Relaxed crystal structures

Y3AlC3 (Pmma), relaxed in r2SCAN+rVV10:
{"group": "Pmma", "cell": {"a": 7.03, "b": 3.566, "c": 9.96}, "sites": [["Y", "2e", 0.25, 0, 0.0425], ["Y", "4j", 0.009, 0.5, 0.3013], ["Al", "2e", 0.25, 0, 0.4935], ["C", "2e", 0.25, 0, 0.2915], ["C", "4j", 0.0087, 0.5, 0.9343]]}

UAl3C3 (P63/mmc), relaxed in r2SCAN+rVV10:
{"group": "P6_3/mmc", "cell": {"a": 3.388, "c": 17.54}, "sites": [["U", "2a", 0, 0, 0], ["Al", "4f", "1/3", "2/3", 0.1358], ["Al", "2d", "1/3", "2/3", 0.75], ["C", "4f", "1/3", "2/3", 0.5966], ["C", "2c", "1/3", "2/3", 0.25]]}

W3ReC3 (P63mc), relaxed in r2SCAN+rVV10:
{"group": "P6_3mc", "cell": {"a": 2.881, "c": 21.502}, "sites": [["W", "2b", "1/3", "2/3", 0.05], ["W", "2b", "1/3", "2/3", 0.1816], ["W", "2b", "1/3", "2/3", 0.3138], ["Re", "2b", "1/3", "2/3", 0.4441], ["C", "2b", "1/3", "2/3", 0.6151], ["C", "2b", "1/3", "2/3", 0.7482], ["C", "2b", "1/3", "2/3", 0.8825]]}

Ta3WC3 (R3m), relaxed in r2SCAN+rVV10:
{"group": "R3m", "cell": {"a": 3.119, "c": 29.747}, "sites": [["Ta", "3a", 0, 0, 0], ["Ta", "3a", 0, 0, 0.4162], ["Ta", "3a", 0, 0, 0.8392], ["W", "3a", 0, 0, 0.2526], ["C", "3a", 0, 0, 0.7067], ["C", "3a", 0, 0, 0.1282], ["C", "3a", 0, 0, 0.5493]]}

W3ReC3 (P3m1), relaxed in r2SCAN+rVV10:
{"group": "P3m1", "cell": {"a": 2.885, "c": 21.381}, "sites": [["W", "1a", 0, 0, 0], ["W", "1a", 0, 0, 0.1324], ["W", "1a", 0, 0, 0.2653], ["W", "1a", 0, 0, 0.3981], ["W", "1a", 0, 0, 0.5309], ["W", "1a", 0, 0, 0.6638], ["Re", "1a", 0, 0, 0.7949], ["Re", "1b", "1/3", "2/3", 0.8939], ["C", "1b", "1/3", "2/3", 0.0658], ["C", "1b", "1/3", "2/3", 0.1988], ["C", "1b", "1/3", "2/3", 0.3317], ["C", "1b", "1/3", "2/3", 0.4647], ["C", "1b", "1/3", "2/3", 0.5977], ["C", "1b", "1/3", "2/3", 0.7315]]}

W3OsC3 (P3m1), relaxed in r2SCAN+rVV10:
{"group": "P3m1", "cell": {"a": 2.884, "c": 21.249}, "sites": [["W", "1a", 0, 0, 0], ["W", "1a", 0, 0, 0.1328], ["W", "1a", 0, 0, 0.2665], ["W", "1a", 0, 0, 0.4001], ["W", "1a", 0, 0, 0.5337], ["W", "1a", 0, 0, 0.6675], ["Os", "1a", 0, 0, 0.7982], ["Os", "1b", "1/3", "2/3", 0.8973], ["C", "1b", "1/3", "2/3", 0.0657], ["C", "1b", "1/3", "2/3", 0.1996], ["C", "1b", "1/3", "2/3", 0.3335], ["C", "1b", "1/3", "2/3", 0.4676], ["C", "1b", "1/3", "2/3", 0.6017], ["C", "1b", "1/3", "2/3", 0.7361]]}

Ta3VC3 (R3m), relaxed in r2SCAN+rVV10:
{"group": "R3m", "cell": {"a": 3.089, "c": 29.575}, "sites": [["Ta", "3a", 0, 0, 0], ["Ta", "3a", 0, 0, 0.4182], ["Ta", "3a", 0, 0, 0.842], ["V", "3a", 0, 0, 0.2539], ["C", "3a", 0, 0, 0.7079], ["C", "3a", 0, 0, 0.13], ["C", "3a", 0, 0, 0.553]]}
